Tetragonal RbBaTeF from first principles

RbBaTeF was built from NaBaTeF (P4/nmm; itself a constructed crystal) by replacing Na by Rb.

The geometry is from HSE06 (VASP, 520 eV cutoff) under symmetry constraints. Values from r2SCAN (VASP) and the machine-learned potential PET-MAD-S 1.6+D3(BJ) follow a separate relaxation.

Computing times, on virtual CPUs of a shared Intel Xeon server
Method | k-points | One run
HSE06 (VASP) | 4×4×2 | 6.9 min on 8 CPUs
r2SCAN (VASP) | 6×6×3 | 5.2 min on 2 CPUs
LMBJ (VASP) | 6×6×3 | 5.8 min on 1 CPU
RS-DDH (VASP) | 3×3×2 | 80 s on 8 CPUs
PET-MAD-S 1.6+D3(BJ) | n/a | under 1 s on 1 CPU
One run is the wall time to compute the 8-atom cell from scratch, at fixed geometry with those k-points, plus any analysis of its bands, orbitals and charges, which differs between methods. One run of RS-DDH (VASP) leaves out the run for its permittivity. Semilocal runs correct the energies, forces and stresses of HSE06 (VASP) for a coarse k-mesh, and a single run's time leaves them out.

Spin-orbit coupling is left out of the properties listed below, though the crystal holds Te. The HSE06 k-mesh is coarse, which can put its gap about 0.05 eV off.

Property | HSE06 | r2SCAN | PET-MAD-S 1.6+D3(BJ)
Band gap (eV) | 2.60 | 2.10 | n/a
Formation energy (eV/atom) | −2.291 | −2.421 | −2.477
Volume per atom (Å³) | 32.58 | 32.48 | 31.77
Bulk modulus (GPa) | n/a | n/a | 28
Harmonic-mean electron mass (m_e) | n/a | 0.596 | n/a

In HSE06 the gap is direct; the valence edge is mainly Te p. Local-orbital PBEsol in the program SIESTA disagrees on the harmonic-mean electron mass, giving 0.374 m_e.

At 0 K, PET-MAD-S 1.6+D3(BJ) finds no imaginary vibration in a supercell of 32 atoms.

The crystal is tetragonal (P4/nmm). Its primitive cell in JSON:
{"lattice_angstrom": [[4.902, 0.0, 0.0], [0.0, 4.902, 0.0], [0.0, 0.0, 10.8468]], "species": ["F", "F", "Rb", "Rb", "Te", "Te", "Ba", "Ba"], "fractional": [[0.0, 0.0, 0.5], [0.5, 0.5, 0.5], [0.0, 0.0, 0.0], [0.5, 0.5, 0.0], [0.5, 0.0, 0.7664], [0.0, 0.5, 0.2336], [0.5, 0.0, 0.3935], [0.0, 0.5, 0.6065]]}

Ba has 4 F at 2.71 and 4 Te at 3.88 Å.